Relaxed structures: P-6m2 NbN(10-10) on F-43m AlP(110)

8 cells of NbN(10-10) on 3 of AlP(110), with [0001] along [001]; the film is strained by −1.7% and −4.9% in the plane and +1.8% along its normal. The learned potential PET-MAD placed the film on the substrate, for up to three pairs of terminations. DFT then relaxed up to 6 Å on each side of the interface, with the rest of the substrate held and the rest of the film rigid, and the same atoms of each slab alone.

The strained slab of P-6m2 NbN(10-10) alone (40 N and 40 Nb atoms), relaxed in r2SCAN+rVV10:
80
Lattice="0 5.4636 0 -11.59 0 0 0 0 25.6" pbc="T T F"
N -11.106 0.682 7.246
N -8.209 0.682 7.246
N -5.311 0.682 7.246
N -2.414 0.682 7.246
N -11.106 3.413 7.246
N -8.209 3.413 7.246
N -5.311 3.413 7.246
N -2.414 3.413 7.246
Nb -9.657 2.048 7.887
Nb -6.76 2.048 7.887
Nb -3.862 2.048 7.887
Nb -0.965 2.048 7.887
Nb -9.657 4.78 7.886
Nb -6.76 4.78 7.886
Nb -3.862 4.78 7.886
Nb -0.965 4.78 7.886
N -9.657 0.682 9.649
N -6.759 0.682 9.649
N -3.861 0.682 9.649
N -0.964 0.682 9.649
N -9.657 3.414 9.649
N -6.759 3.414 9.649
N -3.861 3.414 9.649
N -0.964 3.414 9.649
Nb -11.105 2.048 10.528
Nb -8.208 2.048 10.528
Nb -5.31 2.048 10.528
Nb -2.413 2.048 10.528
Nb -11.105 4.78 10.528
Nb -8.208 4.78 10.528
Nb -5.31 4.78 10.528
Nb -2.413 4.78 10.528
N -11.104 0.682 12.262
N -8.206 0.682 12.262
N -5.309 0.682 12.262
N -2.411 0.682 12.262
N -11.104 3.414 12.262
N -8.206 3.414 12.262
N -5.309 3.414 12.262
N -2.411 3.414 12.262
Nb -9.658 2.048 13.141
Nb -6.76 2.048 13.141
Nb -3.863 2.048 13.141
Nb -0.965 2.048 13.141
Nb -9.658 4.78 13.141
Nb -6.76 4.78 13.141
Nb -3.863 4.78 13.141
Nb -0.965 4.78 13.141
N -9.659 0.683 14.868
N -6.761 0.683 14.868
N -3.864 0.683 14.868
N -0.966 0.683 14.868
N -9.659 3.415 14.868
N -6.761 3.415 14.868
N -3.864 3.415 14.868
N -0.966 3.415 14.868
Nb -11.108 2.049 15.745
Nb -8.21 2.049 15.745
Nb -5.313 2.049 15.745
Nb -2.415 2.049 15.745
Nb -11.108 4.781 15.745
Nb -8.21 4.781 15.745
Nb -5.313 4.781 15.745
Nb -2.415 4.781 15.745
N -11.107 0.683 17.444
N -8.209 0.683 17.444
N -5.312 0.683 17.444
N -2.414 0.683 17.444
N -11.107 3.414 17.444
N -8.209 3.414 17.444
N -5.312 3.414 17.444
N -2.414 3.414 17.444
Nb -9.658 2.052 18.341
Nb -6.76 2.052 18.341
Nb -3.862 2.052 18.341
Nb -0.965 2.052 18.341
Nb -9.658 4.784 18.341
Nb -6.76 4.784 18.341
Nb -3.862 4.784 18.341
Nb -0.965 4.784 18.341
